Relaxed crystal structures

Ge2WO5 (Immm), relaxed in r2SCAN:
{"group": "Immm", "cell": {"a": 3.779, "b": 5.402, "c": 14.224}, "sites": [["Ge", "4i", 0, 0, 0.3248], ["W", "2b", 0, 0.5, 0.5], ["O", "2a", 0, 0, 0], ["O", "8l", 0, 0.2511, 0.4054]]}

Ge2WO5 (Pbcn), relaxed in r2SCAN:
{"group": "Pbcn", "cell": {"a": 8.234, "b": 11.092, "c": 5.064}, "sites": [["W", "4c", 0, 0.0904, 0.25], ["Ge", "8d", 0.3832, 0.135, 1.0292], ["O", "8d", 0.1321, 0.0514, 0.9547], ["O", "8d", 0.1386, 0.1991, 0.3863], ["O", "4c", 0.5, 0.0821, 0.75]]}

Ge2WO5 (C2), relaxed in r2SCAN:
{"group": "C2", "cell": {"a": 11.809, "b": 4.126, "c": 5.315, "beta": 91.48}, "sites": [["W", "2a", 0, 0.04, 0], ["O", "2a", 0, 0.4611, 0], ["Ge", "4c", 0.1965, -0.041, 0.5237], ["O", "4c", 0.136, 0.9642, 0.823], ["O", "4c", 0.0831, 0.969, 0.3018]]}

Ge2WO5 (P21/c), relaxed in r2SCAN:
{"group": "P2_1/n", "cell": {"a": 10.469, "b": 5.183, "c": 7.558, "beta": 86.68}, "sites": [["W", "4e", 0.0677, 0.2216, 0.0091], ["O", "4e", 0.067, 0.9303, 0.169], ["O", "4e", 0.0695, 0.5672, 0.867], ["O", "4e", 0.1905, 0.3464, 0.1665], ["O", "4e", 0.1926, 0.1153, 0.8466], ["Ge", "4e", 0.1537, 0.0208, 0.389], ["Ge", "4e", 0.1399, 0.4851, 0.6215], ["O", "4e", 0.0753, 0.7697, 0.5231]]}

Ge2WO5 (P1), relaxed in r2SCAN:
{"group": "P1", "cell": {"a": 5.375, "b": 5.486, "c": 40.493, "alpha": 89.86, "beta": 89.94, "gamma": 89.99}, "sites": [["Ge", "1a", 0.933, 0.08, 0], ["Ge", "1a", 0.4374, 0.4163, -0.0003], ["O", "1a", 0.1134, 0.3522, -0.0024], ["O", "1a", 0.6096, 0.1424, 0.004], ["W", "1a", 0.0842, 0.0032, 0.0812], ["W", "1a", 0.5833, 0.506, 0.0808], ["O", "1a", 0.0229, 0.9297, 0.0361], ["O", "1a", 0.502, 0.5783, 0.0361], ["O", "1a", 0.0177, 0.081, 0.1262], ["O", "1a", 0.5246, 0.4279, 0.126], ["O", "1a", 0.309, 0.234, 0.0747], ["O", "1a", 0.8094, 0.2774, 0.0736], ["O", "1a", 0.2744, 0.7469, 0.0885], ["O", "1a", 0.7736, 0.7643, 0.0872], ["Ge", "1a", 0.0895, 0.9146, 0.1617], ["Ge", "1a", 0.5901, 0.5938, 0.1616], ["O", "1a", 0.9105, 0.6489, 0.1619], ["O", "1a", 0.41, 0.8592, 0.1616], ["W", "1a", 0.0823, 0.0015, 0.2423], ["W", "1a", 0.5822, 0.5049, 0.2423], ["O", "1a", 0.0212, 0.0807, 0.1973], ["O", "1a", 0.5206, 0.4274, 0.1972], ["O", "1a", 0.0105, 0.9293, 0.2872], ["O", "1a", 0.5108, 0.5753, 0.2872], ["O", "1a", 0.3087, 0.2301, 0.2493], ["O", "1a", 0.8086, 0.2758, 0.2492], ["O", "1a", 0.2711, 0.7431, 0.2355], ["O", "1a", 0.7711, 0.7633, 0.2355], ["Ge", "1a", 0.9256, 0.0948, 0.3221], ["Ge", "1a", 0.4256, 0.4086, 0.3221], ["O", "1a", 0.1045, 0.3627, 0.3222], ["O", "1a", 0.6045, 0.1407, 0.3222], ["W", "1a", 0.08, -0.0017, 0.402], ["W", "1a", 0.58, 0.5019, 0.402], ["O", "1a", 0.0095, 0.9284, 0.3571], ["O", "1a", 0.5094, 0.5736, 0.3571], ["O", "1a", 0.0177, 0.0759, 0.4471], ["O", "1a", 0.5179, 0.4223, 0.4471], ["O", "1a", 0.3065, 0.2274, 0.3951], ["O", "1a", 0.8065, 0.2729, 0.3951], ["O", "1a", 0.269, 0.7399, 0.4088], ["O", "1a", 0.769, 0.7599, 0.4088], ["Ge", "1a", 0.0864, 0.9088, 0.4826], ["Ge", "1a", 0.5863, 0.5877, 0.4826], ["O", "1a", 0.9068, 0.6434, 0.4827], ["O", "1a", 0.4068, 0.8533, 0.4827], ["W", "1a", 0.0789, -0.0048, 0.5632], ["W", "1a", 0.5789, 0.4988, 0.5633], ["O", "1a", 0.0179, 0.0744, 0.5182], ["O", "1a", 0.5173, 0.421, 0.5182], ["O", "1a", 0.0058, 0.9225, 0.6081], ["O", "1a", 0.509, 0.5697, 0.6083], ["O", "1a", 0.3051, 0.224, 0.5703], ["O", "1a", 0.8051, 0.2693, 0.5702], ["O", "1a", 0.268, 0.7369, 0.5565], ["O", "1a", 0.768, 0.7568, 0.5564], ["Ge", "1a", 0.92, 0.0913, 0.6426], ["Ge", "1a", 0.4186, 0.4022, 0.6428], ["O", "1a", 0.0967, 0.3605, 0.6419], ["O", "1a", 0.5982, 0.134, 0.643], ["W", "1a", 0.0607, -0.0053, 0.7236], ["W", "1a", 0.5627, 0.4895, 0.7236], ["O", "1a", 0.0132, 0.9343, 0.678], ["O", "1a", 0.4963, 0.5603, 0.6785], ["O", "1a", 0.974, 0.0272, 0.7689], ["O", "1a", 0.5117, 0.4575, 0.7696], ["O", "1a", 0.2443, 0.2643, 0.72], ["O", "1a", 0.7441, 0.2218, 0.7183], ["O", "1a", 0.2971, 0.7762, 0.7299], ["O", "1a", 0.8, 0.7104, 0.7267], ["Ge", "1a", 0.0659, 0.9039, 0.8076], ["Ge", "1a", 0.4012, 0.5776, 0.8074], ["Ge", "1a", 0.2329, 0.2409, 0.8386], ["Ge", "1a", 0.7331, 0.7406, 0.8428], ["Ge", "1a", 0.485, 0.0194, 0.877], ["Ge", "1a", 0.9825, 0.4627, 0.8772], ["Ge", "1a", 0.735, 0.2375, 0.9163], ["Ge", "1a", 0.2385, 0.7377, 0.9108], ["Ge", "1a", 0.5672, 0.5837, 0.9466], ["Ge", "1a", 0.908, 0.8908, 0.9463]]}

GeWO5 (Pmc21), relaxed in r2SCAN:
{"group": "Pmc2_1", "cell": {"a": 13.001, "b": 5.42, "c": 5.352}, "sites": [["Ge", "2a", 0, 0.8405, 0.926], ["O", "2a", 0, 0.1128, 0.1036], ["W", "4c", 0.2489, 0.7467, 0.0814], ["O", "4c", 0.109, 0.6734, 0.0109], ["O", "4c", 0.3892, 0.8316, 0.0259], ["O", "4c", 0.2263, 0.9696, 0.3176], ["O", "4c", 0.2713, 0.479, 0.2622], ["Ge", "2b", 0.5, 0.6635, 0.0951], ["O", "2b", 0.5, 0.3936, 0.9166]]}

Ge2WO5 (P21/c), relaxed in r2SCAN:
{"group": "P2_1/c", "cell": {"a": 14.889, "b": 4.712, "c": 5.492, "beta": 88.25}, "sites": [["W", "4e", 0.0759, 0.0062, 0.8952], ["Ge", "4e", 0.2444, -0.0001, 0.5784], ["Ge", "4e", 0.401, -0.0138, 0.2454], ["O", "4e", 0.0349, 0.7148, 0.6834], ["O", "4e", 0.1319, 0.3159, 0.0898], ["O", "4e", 0.1979, 0.6927, 0.3662], ["O", "4e", 0.2908, 0.3068, 0.7947], ["O", "4e", 0.3569, 0.673, 0.0567]]}

Ge2WO5 (P-1), relaxed in r2SCAN:
{"group": "P-1", "cell": {"a": 14.904, "b": 4.657, "c": 5.434, "alpha": 91.68, "beta": 87.61, "gamma": 90.67}, "sites": [["W", "2i", 0.0921, -0.0023, 0.8358], ["W", "2i", 0.2309, -0.0029, 0.5861], ["Ge", "2i", 0.0771, 0.5105, 0.3349], ["Ge", "2i", 0.2496, 0.4809, 0.0804], ["Ge", "2i", 0.4043, 0.9817, 0.2527], ["Ge", "2i", 0.4066, 0.5147, 0.7336], ["O", "2i", 0.0338, 0.6908, 0.6344], ["O", "2i", 0.0321, 0.7932, 0.1395], ["O", "2i", 0.1337, 0.3045, 0.0676], ["O", "2i", 0.122, 0.2242, 0.5377], ["O", "2i", 0.1924, 0.6845, 0.3527], ["O", "2i", 0.2023, 0.7677, 0.8831], ["O", "2i", 0.2926, 0.2949, 0.7876], ["O", "2i", 0.2917, 0.1925, 0.2828], ["O", "2i", 0.3616, 0.6696, 0.0523], ["O", "2i", 0.3563, 0.8031, 0.5484]]}

Ge2WO5 (P21), relaxed in r2SCAN:
{"group": "P2_1", "cell": {"a": 14.931, "b": 4.649, "c": 5.433, "beta": 87.73}, "sites": [["W", "2a", 0.0927, 0.998, 0.5818], ["W", "2a", 0.2319, 0.9908, 0.3336], ["Ge", "2a", 0.0762, 0.5131, 0.0889], ["Ge", "2a", 0.2482, 0.4728, 0.8294], ["Ge", "2a", 0.4044, 0.9648, -0.0032], ["Ge", "2a", 0.4062, 0.4983, 0.4886], ["O", "2a", 0.0318, 0.7052, 0.3819], ["O", "2a", 0.0338, 0.8108, 0.8929], ["O", "2a", 0.1327, 0.3069, 0.8179], ["O", "2a", 0.1232, 0.2321, 0.2905], ["O", "2a", 0.1922, 0.6853, 0.1014], ["O", "2a", 0.2026, 0.7628, 0.6312], ["O", "2a", 0.2925, 0.2858, 0.5376], ["O", "2a", 0.2921, 0.1847, 0.0315], ["O", "2a", 0.3606, 0.6579, 0.801], ["O", "2a", 0.3566, 0.7916, 0.2977]]}

Ge2WO5 (Cc), relaxed in r2SCAN:
{"group": "Cc", "cell": {"a": 16.493, "b": 5.062, "c": 5.448, "beta": 90.12}, "sites": [["W", "4a", 0.25, 0.7495, 0.035], ["O", "4a", 0.3634, 0.8854, -0.0352], ["O", "4a", 0.1478, 0.6179, 1.0029], ["O", "4a", 0.2278, 0.0368, 0.2164], ["O", "4a", 0.2832, 0.4655, 0.7783], ["Ge", "4a", 0.4129, 0.1955, 0.144], ["Ge", "4a", 0.0711, 0.3246, 1.0146], ["O", "4a", 0.5075, 0.004, 0.2553]]}

Ge2WO5 (P-1), relaxed in r2SCAN:
{"group": "P-1", "cell": {"a": 15.58, "b": 4.662, "c": 5.433, "alpha": 91.67, "beta": 98.49, "gamma": 81.7}, "sites": [["W", "2i", 0.0899, 0.9524, 0.883], ["W", "2i", 0.2254, 0.8836, 0.7047], ["Ge", "2i", 0.0752, 0.4727, 0.3746], ["Ge", "2i", 0.2435, 0.3578, 0.2088], ["Ge", "2i", 0.3947, 0.7816, 0.4611], ["Ge", "2i", 0.3967, 0.317, 0.9435], ["O", "2i", 0.033, 0.6742, 0.6519], ["O", "2i", 0.0313, 0.7773, 0.1559], ["O", "2i", 0.1305, 0.2386, 0.1365], ["O", "2i", 0.119, 0.1644, 0.6004], ["O", "2i", 0.1877, 0.5899, 0.4517], ["O", "2i", 0.1973, 0.6679, 0.9867], ["O", "2i", 0.2859, 0.1508, 0.938], ["O", "2i", 0.2849, 0.0485, 0.4329], ["O", "2i", 0.3524, 0.4908, 0.2392], ["O", "2i", 0.3471, 0.629, 0.7327]]}

Ge2WO5 (P-1), relaxed in r2SCAN:
{"group": "P-1", "cell": {"a": 14.993, "b": 4.587, "c": 5.468, "alpha": 88.19, "beta": 84.41, "gamma": 90.57}, "sites": [["W", "2i", 0.0935, -0.0043, 0.8336], ["W", "2i", 0.2327, 0.9958, 0.0239], ["Ge", "2i", 0.0758, 0.5021, 0.3267], ["Ge", "2i", 0.2488, 0.4764, 0.5215], ["Ge", "2i", 0.4055, 0.9797, 0.285], ["Ge", "2i", 0.4076, 0.5126, 0.8008], ["O", "2i", 0.0298, 0.7169, 0.6032], ["O", "2i", 0.0278, 0.7633, 0.1093], ["O", "2i", 0.1379, 0.2715, 0.5623], ["O", "2i", 0.1278, 0.2655, 0.0837], ["O", "2i", 0.1901, 0.7012, 0.2878], ["O", "2i", 0.1992, 0.7401, 0.7593], ["O", "2i", 0.2965, 0.2778, 0.7855], ["O", "2i", 0.2949, 0.2021, 0.2908], ["O", "2i", 0.3593, 0.679, 0.5107], ["O", "2i", 0.3557, 0.79, 0.016]]}

Ge2WO5 (P21/c), relaxed in r2SCAN:
{"group": "P2_1/a", "cell": {"a": 13.475, "b": 5.465, "c": 7.733, "beta": 117.04}, "sites": [["Ge", "4e", 0.1275, 0.0089, 0.091], ["Ge", "4e", 0.5322, -0.0102, 0.2218], ["W", "4e", 0.1676, 0.0372, 0.5916], ["O", "4e", 0.1254, -0.0409, 0.3369], ["O", "4e", 0.3163, 0.9698, 0.7441], ["O", "4e", 0.149, 0.3482, 0.6087], ["O", "4e", 0.0899, 0.8814, 0.6837], ["O", "4e", -0.003, 0.2453, 0.0099]]}

Ge2WO5 (P-1), relaxed in r2SCAN:
{"group": "P-1", "cell": {"a": 29.807, "b": 4.657, "c": 5.434, "alpha": 91.67, "beta": 87.6, "gamma": 90.65}, "sites": [["W", "2i", 0.0349, -0.0017, 0.8758], ["W", "2i", 0.1272, 0.9937, 0.5465], ["W", "2i", 0.1966, 0.993, 0.2966], ["W", "2i", 0.5345, 0.0011, 0.8745], ["Ge", "2i", 0.0429, 0.4859, 0.375], ["Ge", "2i", 0.1198, 0.5064, 0.045], ["Ge", "2i", 0.206, 0.4768, 0.7909], ["Ge", "2i", 0.2834, 0.9774, 0.9632], ["Ge", "2i", 0.2845, 0.5104, 0.444], ["Ge", "2i", 0.5433, 0.4842, 0.3705], ["Ge", "2i", 0.6211, 0.9849, 0.5412], ["Ge", "2i", 0.6221, 0.5185, 0.024], ["O", "2i", 0.0642, 0.3052, 0.0758], ["O", "2i", 0.0652, 0.2025, 0.5715], ["O", "2i", 0.0146, 0.6908, 0.643], ["O", "2i", 0.0199, 0.7728, 0.1741], ["O", "2i", 0.0982, 0.6867, 0.3446], ["O", "2i", 0.0972, 0.7892, 0.8503], ["O", "2i", 0.148, 0.3004, 0.7781], ["O", "2i", 0.1421, 0.2201, 0.2482], ["O", "2i", 0.1774, 0.6804, 0.0632], ["O", "2i", 0.1823, 0.7635, 0.5936], ["O", "2i", 0.2275, 0.2907, 0.4981], ["O", "2i", 0.227, 0.1883, 0.9933], ["O", "2i", 0.262, 0.6654, 0.7627], ["O", "2i", 0.2593, 0.7989, 0.2589], ["O", "2i", 0.5148, 0.6893, 0.642], ["O", "2i", 0.5203, 0.7703, 0.1709], ["O", "2i", 0.5652, 0.2986, 0.0775], ["O", "2i", 0.5646, 0.1966, 0.5718], ["O", "2i", 0.5995, 0.6734, 0.3421], ["O", "2i", 0.5971, 0.807, 0.8372]]}

Ge2WO5 (Cc), relaxed in r2SCAN:
{"group": "Cc", "cell": {"a": 7.586, "b": 12.864, "c": 5.412, "beta": 97.15}, "sites": [["Ge", "4a", 0, 0.0784, 0], ["Ge", "4a", 0.2218, 0.2234, 0.6212], ["W", "4a", 0.1554, 0.3988, 0.112], ["O", "4a", 0.0802, 0.4904, 0.8756], ["O", "4a", 0.2507, 0.3047, 0.9207], ["O", "4a", 0.2907, 0.3371, 0.434], ["O", "4a", 0.3883, 0.4795, 0.1915], ["O", "4a", 0.4589, 0.1728, 0.6686]]}

Ge2WO5 (Cc), relaxed in r2SCAN+rVV10:
{"group": "Cc", "cell": {"a": 7.318, "b": 12.958, "c": 5.389, "beta": 97.98}, "sites": [["Ge", "4a", 0, 0.0788, 0], ["Ge", "4a", 0.1986, 0.2275, 0.6109], ["W", "4a", 0.1421, 0.4002, 0.1038], ["O", "4a", 0.0634, 0.4903, 0.8627], ["O", "4a", 0.2397, 0.306, 0.9138], ["O", "4a", 0.2812, 0.3389, 0.4288], ["O", "4a", 0.3847, 0.4796, 0.1877], ["O", "4a", 0.439, 0.1708, 0.6588]]}
